Relaxed structures: Fm-3m NaF(100) on R-3m RbLaSe2(0001)

10 cells of NaF(100) on 6 of RbLaSe2(0001), with [001] along [1-210]; the film is strained by +1.6% and −2.3% in the plane and +0.4% along its normal. The learned potential PET-MAD placed the film on the substrate, for up to three pairs of terminations. DFT then relaxed up to 6 Å on each side of the interface, with the rest of the substrate held and the rest of the film rigid, and the same atoms of each slab alone.

The interface (80 F, 18 La, 80 Na, 18 Rb and 36 Se atoms), relaxed in r2SCAN+rVV10:
232
Lattice="-8.8856 0 0 -2.2214 -11.5427 0 0 0 56" pbc="T T F"
Rb -8.918 -7.716 7.25
Rb -2.254 -3.869 7.25
Rb -4.475 -0.021 7.25
Se -6.675 -8.982 9.249
Se -8.896 -5.135 9.249
Se -2.232 -1.287 9.249
Se -2.221 -8.977 9.29
Se -4.442 -5.13 9.29
Se -6.664 -1.282 9.29
La -8.91 -10.273 10.89
La -4.424 -10.249 10.851
La -6.645 -6.402 10.851
La -2.246 -6.425 10.89
La -8.867 -2.554 10.851
La -4.468 -2.578 10.89
Se -8.886 -7.695 12.481
Se -4.443 -7.695 12.481
Se -6.664 -3.848 12.481
Se -2.221 -3.848 12.481
Se -4.443 0 12.481
Se 0 0 12.481
Rb -6.664 -8.978 14.809
Rb -2.221 -8.978 14.809
Rb -8.886 -5.13 14.809
Rb -4.443 -5.13 14.809
Rb -6.664 -1.282 14.809
Rb -2.221 -1.282 14.809
Se -8.886 -10.26 17.138
Se -4.443 -10.26 17.138
Se -6.664 -6.413 17.138
Se -2.221 -6.413 17.138
Se -8.886 -2.565 17.138
Se -4.443 -2.565 17.138
La -8.886 -7.695 18.753
La -4.443 -7.695 18.753
La -6.664 -3.848 18.753
La -2.221 -3.848 18.753
La -4.443 0 18.753
La 0 0 18.753
Se -6.664 -8.978 20.367
Se -2.221 -8.978 20.367
Se -8.886 -5.13 20.367
Se -4.443 -5.13 20.367
Se -6.664 -1.282 20.367
Se -2.221 -1.282 20.367
Rb -8.886 -10.26 22.696
Rb -4.443 -10.26 22.696
Rb -6.664 -6.413 22.696
Rb -2.221 -6.413 22.696
Rb -8.886 -2.565 22.696
Rb -4.443 -2.565 22.696
Se -8.889 -7.699 25.001
Se -4.435 -7.681 24.993
Se -2.242 -3.855 25.015
Se -6.655 -3.846 24.998
Se -8.873 -0.002 24.992
Se -4.452 -0.01 25.011
La -6.638 -8.964 26.592
La -2.24 -8.992 26.607
La -8.869 -5.117 26.596
La -4.476 -5.141 26.644
La -6.685 -1.302 26.633
La -2.198 -1.271 26.604
Se -8.888 -10.274 28.209
Se -4.417 -10.243 28.203
Se -6.676 -6.42 28.239
Se -2.24 -6.419 28.199
Se -8.88 -2.561 28.218
Se -4.45 -2.563 28.248
Rb -8.931 -7.728 30.135
Rb -6.63 -11.481 30.155
Rb -2.194 -3.87 30.161
Na -3.368 -9.916 32.535
Na -5.58 -7.596 32.585
Na -5.577 -3.015 32.602
Na -7.803 -0.672 32.56
F -5.628 -9.968 32.661
F -10.01 -9.859 32.702
F -7.845 -7.601 32.712
F -1.15 -5.284 32.651
Na -7.772 -5.249 32.67
F -3.308 -3.005 32.694
F -5.537 -0.665 32.683
Na -7.827 -9.902 32.835
F -3.372 -7.618 32.775
Na -3.397 -5.359 32.783
F -5.576 -5.3 32.754
F -7.782 -2.974 32.764
F -1.136 -0.682 32.761
Na -10.089 -7.59 32.897
Na -1.066 -2.936 32.854
Na -3.309 -0.719 32.884
Na -10.043 -9.929 35.014
F -7.805 -9.912 35.039
Na -5.572 -9.9 35.002
F -3.366 -9.915 34.994
Na -7.797 -7.587 35.031
F -5.597 -7.611 34.989
Na -3.388 -7.63 35.041
F -7.814 -5.29 34.998
Na -5.588 -5.3 35.011
F -3.347 -5.306 35.03
Na -1.132 -5.285 35.038
Na -7.772 -2.973 35.022
F -5.556 -2.987 34.991
Na -3.357 -3.007 35.039
F -7.788 -0.671 34.989
Na -5.587 -0.696 35.014
Na -1.111 -0.653 35.039
F -10.028 -7.595 35.074
F -1.132 -2.984 35.057
F -3.354 -0.687 35.064
F -10.026 -9.916 37.311
Na -7.802 -9.914 37.319
F -5.579 -9.91 37.307
Na -3.361 -9.913 37.314
Na -10.025 -7.607 37.334
F -7.802 -7.6 37.316
Na -5.585 -7.606 37.312
F -3.365 -7.608 37.32
Na -7.801 -5.292 37.313
F -5.581 -5.297 37.305
Na -3.358 -5.301 37.323
F -1.135 -5.293 37.32
F -7.793 -2.985 37.311
Na -5.574 -2.989 37.311
F -3.355 -2.993 37.32
Na -1.132 -2.983 37.331
Na -7.796 -0.678 37.312
F -5.579 -0.683 37.311
Na -3.356 -0.677 37.329
F -1.13 -0.675 37.32
Na -10.022 -9.913 39.612
F -7.8 -9.913 39.612
Na -5.579 -9.913 39.612
F -3.357 -9.913 39.612
F -10.022 -7.605 39.612
Na -7.8 -7.605 39.612
F -5.579 -7.605 39.612
Na -3.357 -7.605 39.612
F -7.8 -5.296 39.612
Na -5.579 -5.296 39.612
F -3.357 -5.296 39.612
Na -1.136 -5.296 39.612
Na -7.8 -2.987 39.612
F -5.579 -2.987 39.612
Na -3.357 -2.987 39.612
F -1.136 -2.987 39.612
F -7.8 -0.679 39.612
Na -5.579 -0.679 39.612
F -3.358 -0.679 39.612
Na -1.136 -0.679 39.612
F -10.022 -9.913 41.894
Na -7.8 -9.913 41.894
F -5.579 -9.913 41.894
Na -3.357 -9.913 41.894
Na -10.022 -7.605 41.894
F -7.8 -7.605 41.894
Na -5.579 -7.605 41.894
F -3.357 -7.605 41.894
Na -7.8 -5.296 41.894
F -5.579 -5.296 41.894
Na -3.357 -5.296 41.894
F -1.136 -5.296 41.894
F -7.8 -2.987 41.894
Na -5.579 -2.987 41.894
F -3.357 -2.987 41.894
Na -1.136 -2.987 41.894
Na -7.8 -0.679 41.894
F -5.579 -0.679 41.894
Na -3.358 -0.679 41.894
F -1.136 -0.679 41.894
Na -10.022 -9.913 44.176
F -7.8 -9.913 44.176
Na -5.579 -9.913 44.176
F -3.357 -9.913 44.176
F -10.022 -7.605 44.176
Na -7.8 -7.605 44.176
F -5.579 -7.605 44.176
Na -3.357 -7.605 44.176
F -7.8 -5.296 44.176
Na -5.579 -5.296 44.176
F -3.357 -5.296 44.176
Na -1.136 -5.296 44.176
Na -7.8 -2.987 44.176
F -5.579 -2.987 44.176
Na -3.357 -2.987 44.176
F -1.136 -2.987 44.176
F -7.8 -0.679 44.176
Na -5.579 -0.679 44.176
F -3.358 -0.679 44.176
Na -1.136 -0.679 44.176
F -10.015 -9.91 46.467
Na -7.795 -9.909 46.474
F -5.572 -9.91 46.467
Na -3.352 -9.909 46.474
Na -10.017 -7.6 46.474
F -7.794 -7.601 46.467
Na -5.574 -7.6 46.474
F -3.351 -7.601 46.467
Na -7.795 -5.292 46.474
F -5.572 -5.293 46.467
Na -3.352 -5.292 46.474
F -1.129 -5.293 46.467
F -7.794 -2.984 46.467
Na -5.574 -2.983 46.474
F -3.351 -2.984 46.467
Na -1.131 -2.983 46.474
Na -7.795 -0.674 46.474
F -5.572 -0.676 46.467
Na -3.352 -0.674 46.474
F -1.129 -0.676 46.467
Na -10.022 -9.914 48.751
F -7.8 -9.914 48.786
Na -5.579 -9.914 48.751
F -3.357 -9.914 48.786
F -10.021 -7.605 48.786
Na -7.8 -7.605 48.751
F -5.578 -7.605 48.786
Na -3.358 -7.605 48.751
F -7.8 -5.297 48.786
Na -5.579 -5.297 48.751
F -3.357 -5.297 48.786
Na -1.136 -5.297 48.751
Na -7.8 -2.988 48.751
F -5.578 -2.988 48.786
Na -3.358 -2.988 48.751
F -1.135 -2.988 48.786
F -7.8 -0.68 48.786
Na -5.579 -0.68 48.751
F -3.357 -0.68 48.786
Na -1.136 -0.68 48.751

The strained slab of Fm-3m NaF(100) alone (80 F and 80 Na atoms), relaxed in r2SCAN+rVV10:
160
Lattice="-8.8856 0 0 -2.2214 -11.5427 0 0 0 30.24" pbc="T T F"
F -10.022 -9.913 7.095
Na -7.801 -9.912 7.112
F -5.58 -9.913 7.095
Na -3.358 -9.912 7.112
Na -10.023 -7.605 7.113
F -7.801 -7.604 7.097
Na -5.58 -7.604 7.112
F -3.358 -7.604 7.096
Na -7.801 -5.296 7.113
F -5.58 -5.296 7.095
Na -3.358 -5.295 7.111
F -1.137 -5.296 7.096
F -7.801 -2.987 7.096
Na -5.58 -2.988 7.112
F -3.358 -2.987 7.095
Na -1.137 -2.987 7.112
Na -7.801 -0.678 7.11
F -5.58 -0.678 7.095
Na -3.358 -0.678 7.11
F -1.137 -0.678 7.095
Na -10.023 -9.913 9.395
F -7.801 -9.913 9.4
Na -5.58 -9.914 9.396
F -3.358 -9.913 9.399
F -10.023 -7.604 9.4
Na -7.801 -7.605 9.4
F -5.58 -7.604 9.4
Na -3.358 -7.604 9.396
F -7.801 -5.296 9.4
Na -5.58 -5.296 9.396
F -3.359 -5.296 9.399
Na -1.137 -5.295 9.395
Na -7.802 -2.988 9.396
F -5.58 -2.987 9.399
Na -3.359 -2.987 9.395
F -1.137 -2.987 9.4
F -7.801 -0.679 9.399
Na -5.58 -0.679 9.395
F -3.359 -0.679 9.399
Na -1.138 -0.679 9.395
F -10.023 -9.912 11.693
Na -7.802 -9.914 11.693
F -5.58 -9.912 11.692
Na -3.359 -9.913 11.693
Na -10.024 -7.604 11.693
F -7.802 -7.604 11.693
Na -5.581 -7.604 11.693
F -3.359 -7.604 11.693
Na -7.802 -5.295 11.693
F -5.581 -5.295 11.693
Na -3.359 -5.295 11.693
F -1.138 -5.295 11.693
F -7.802 -2.986 11.693
Na -5.581 -2.987 11.694
F -3.359 -2.986 11.692
Na -1.138 -2.987 11.693
Na -7.802 -0.678 11.693
F -5.58 -0.678 11.693
Na -3.359 -0.679 11.693
F -1.137 -0.678 11.693
Na -10.023 -9.912 13.986
F -7.802 -9.912 13.986
Na -5.58 -9.912 13.986
F -3.359 -9.912 13.986
F -10.023 -7.603 13.986
Na -7.802 -7.603 13.986
F -5.58 -7.603 13.986
Na -3.359 -7.603 13.986
F -7.802 -5.294 13.986
Na -5.58 -5.294 13.986
F -3.359 -5.294 13.986
Na -1.137 -5.294 13.986
Na -7.802 -2.986 13.986
F -5.58 -2.986 13.986
Na -3.359 -2.986 13.986
F -1.137 -2.986 13.986
F -7.802 -0.677 13.986
Na -5.58 -0.677 13.986
F -3.359 -0.677 13.986
Na -1.137 -0.677 13.986
F -10.023 -9.912 16.268
Na -7.802 -9.912 16.268
F -5.58 -9.912 16.268
Na -3.359 -9.912 16.268
Na -10.023 -7.603 16.268
F -7.802 -7.603 16.268
Na -5.58 -7.603 16.268
F -3.359 -7.603 16.268
Na -7.802 -5.294 16.268
F -5.58 -5.294 16.268
Na -3.359 -5.294 16.268
F -1.137 -5.294 16.268
F -7.802 -2.986 16.268
Na -5.58 -2.986 16.268
F -3.359 -2.986 16.268
Na -1.137 -2.986 16.268
Na -7.802 -0.677 16.268
F -5.58 -0.677 16.268
Na -3.359 -0.677 16.268
F -1.137 -0.677 16.268
Na -10.023 -9.912 18.55
F -7.802 -9.912 18.55
Na -5.58 -9.912 18.55
F -3.359 -9.912 18.55
F -10.023 -7.603 18.55
Na -7.802 -7.603 18.55
F -5.58 -7.603 18.55
Na -3.359 -7.603 18.55
F -7.802 -5.294 18.55
Na -5.58 -5.294 18.55
F -3.359 -5.294 18.55
Na -1.137 -5.294 18.55
Na -7.802 -2.986 18.55
F -5.58 -2.986 18.55
Na -3.359 -2.986 18.55
F -1.137 -2.986 18.55
F -7.802 -0.677 18.55
Na -5.58 -0.677 18.55
F -3.359 -0.677 18.55
Na -1.137 -0.677 18.55
F -10.016 -9.908 20.841
Na -7.796 -9.907 20.847
F -5.574 -9.908 20.841
Na -3.354 -9.907 20.847
Na -10.018 -7.598 20.847
F -7.795 -7.6 20.841
Na -5.575 -7.598 20.847
F -3.352 -7.6 20.841
Na -7.796 -5.29 20.847
F -5.574 -5.291 20.841
Na -3.354 -5.29 20.847
F -1.131 -5.291 20.841
F -7.795 -2.983 20.841
Na -5.575 -2.981 20.847
F -3.352 -2.983 20.841
Na -1.132 -2.981 20.847
Na -7.796 -0.673 20.847
F -5.574 -0.674 20.841
Na -3.354 -0.673 20.847
F -1.131 -0.674 20.841
Na -10.023 -9.912 23.125
Na -5.58 -9.912 23.125
Na -7.802 -7.604 23.125
Na -3.359 -7.604 23.125
Na -5.58 -5.295 23.125
Na -1.137 -5.295 23.125
Na -7.802 -2.986 23.125
Na -3.359 -2.986 23.125
Na -5.58 -0.678 23.125
Na -1.137 -0.678 23.125
F -7.801 -9.912 23.16
F -3.358 -9.912 23.16
F -10.022 -7.604 23.16
F -5.579 -7.604 23.16
F -7.801 -5.295 23.16
F -3.358 -5.295 23.16
F -5.579 -2.986 23.16
F -1.137 -2.986 23.16
F -7.801 -0.678 23.16
F -3.358 -0.678 23.16
